Relaxed crystal structures

Li2CdSiO4 (Pmn21), relaxed in r2SCAN:
{"group": "Pmn2_1", "cell": {"a": 6.505, "b": 5.324, "c": 5.044}, "sites": [["Li", "4b", 0.2495, 0.3298, 0.99], ["Cd", "2a", 0.5, 0.8227, 0.9861], ["Si", "2a", 0, 0.8129, -0.003], ["O", "4b", 0.2024, 0.6728, 0.8731], ["O", "2a", 0, 0.1146, 0.9228], ["O", "2a", 0.5, 0.2112, 0.8204]]}

Li2BaSiO4 (I-42m), relaxed in r2SCAN:
{"group": "I-42m", "cell": {"a": 5.299, "c": 7.035}, "sites": [["Li", "4d", 0, 0.5, 0.25], ["Ba", "2b", 0, 0, 0.5], ["Si", "2a", 0, 0, 0], ["O", "8i", 0.1767, 0.1767, 0.1391]]}

LiRhSiO4 (P4122), relaxed in r2SCAN:
{"group": "P4_122", "cell": {"a": 5.78, "c": 8.032}, "sites": [["Li", "4c", 0.2392, 0.2392, 0.375], ["Rh", "4a", 0, 0.2777, 0], ["Si", "4b", 0.5, 0.2726, 0], ["O", "8d", 0.9391, 0.2784, 0.2494], ["O", "8d", 0.5072, 0.2812, 0.2262]]}

LiRhSiO4 (P4122), relaxed in PBEsol:
{"group": "P4_122", "cell": {"a": 5.77, "c": 8.04}, "sites": [["Li", "4c", 0.2381, 0.2381, 0.375], ["Rh", "4a", 0, 0.2778, 0], ["Si", "4b", 0.5, 0.2721, 0], ["O", "8d", 0.9398, 0.2766, 0.248], ["O", "8d", 0.5066, 0.2798, 0.2268]]}

LiMnSiO4 (Imma), relaxed in r2SCAN:
{"group": "Imma", "cell": {"a": 5.373, "b": 5.656, "c": 8.598}, "sites": [["Li", "4e", 0, 0.25, 0.3833], ["Mn", "4a", 0, 0, 0], ["Si", "4d", 0.25, 0.25, 0.75], ["O", "8h", 0, 0.96, 0.2525], ["O", "8i", 0.2356, 0.25, 0.9628]]}

LiIrSiO4 (P4122), relaxed in r2SCAN:
{"group": "P4_122", "cell": {"a": 5.836, "c": 8.125}, "sites": [["Li", "4c", 0.2373, 0.2373, 0.375], ["Ir", "4a", 0, 0.2839, 0], ["Si", "4b", 0.5, 0.278, 0], ["O", "8d", 0.9306, 0.2798, 0.2476], ["O", "8d", 0.5045, 0.2841, 0.2247]]}

Ir2O3 (Pbcn), relaxed in r2SCAN:
{"group": "Pbcn", "cell": {"a": 7.29, "b": 5.288, "c": 5.459}, "sites": [["Ir", "8d", 0.1072, 0.7499, 0.0281], ["O", "8d", 0.8497, 0.6049, 0.1169], ["O", "4c", 0, 0.0467, 0.25]]}

LiRhSiO4 (Imma), relaxed in r2SCAN:
{"group": "Imma", "cell": {"a": 5.466, "b": 6.024, "c": 8.208}, "sites": [["Li", "4e", 0, 0.25, 0.3775], ["Rh", "4a", 0, 0, 0], ["Si", "4d", 0.25, 0.25, 0.75], ["O", "8h", 0, 0.9516, 0.2473], ["O", "8i", 0.2424, 0.25, 0.9642]]}

LiRhSiO4 (P4122), relaxed in r2SCAN:
{"group": "P4_122", "cell": {"a": 5.689, "c": 8.041}, "sites": [["Si", "4c", 0.2465, 0.2465, 0.375], ["Rh", "4a", 0, 0.2627, 0], ["Li", "4b", 0.5, 0.2797, 0], ["O", "8d", 0.0063, 0.2453, 0.2541], ["O", "8d", 0.4813, 0.2442, 0.2593]]}

LiRhSiO4 (Pnma), relaxed in r2SCAN:
{"group": "Pnma", "cell": {"a": 10.159, "b": 5.71, "c": 4.728}, "sites": [["Li", "4a", 0, 0, 0], ["Rh", "4c", 0.2649, 0.25, 0.9949], ["Si", "4c", 0.0887, 0.25, 0.4333], ["O", "4c", 0.0934, 0.25, 0.772], ["O", "4c", 0.4423, 0.25, 0.2012], ["O", "8d", 0.165, 0.0282, 0.2672]]}
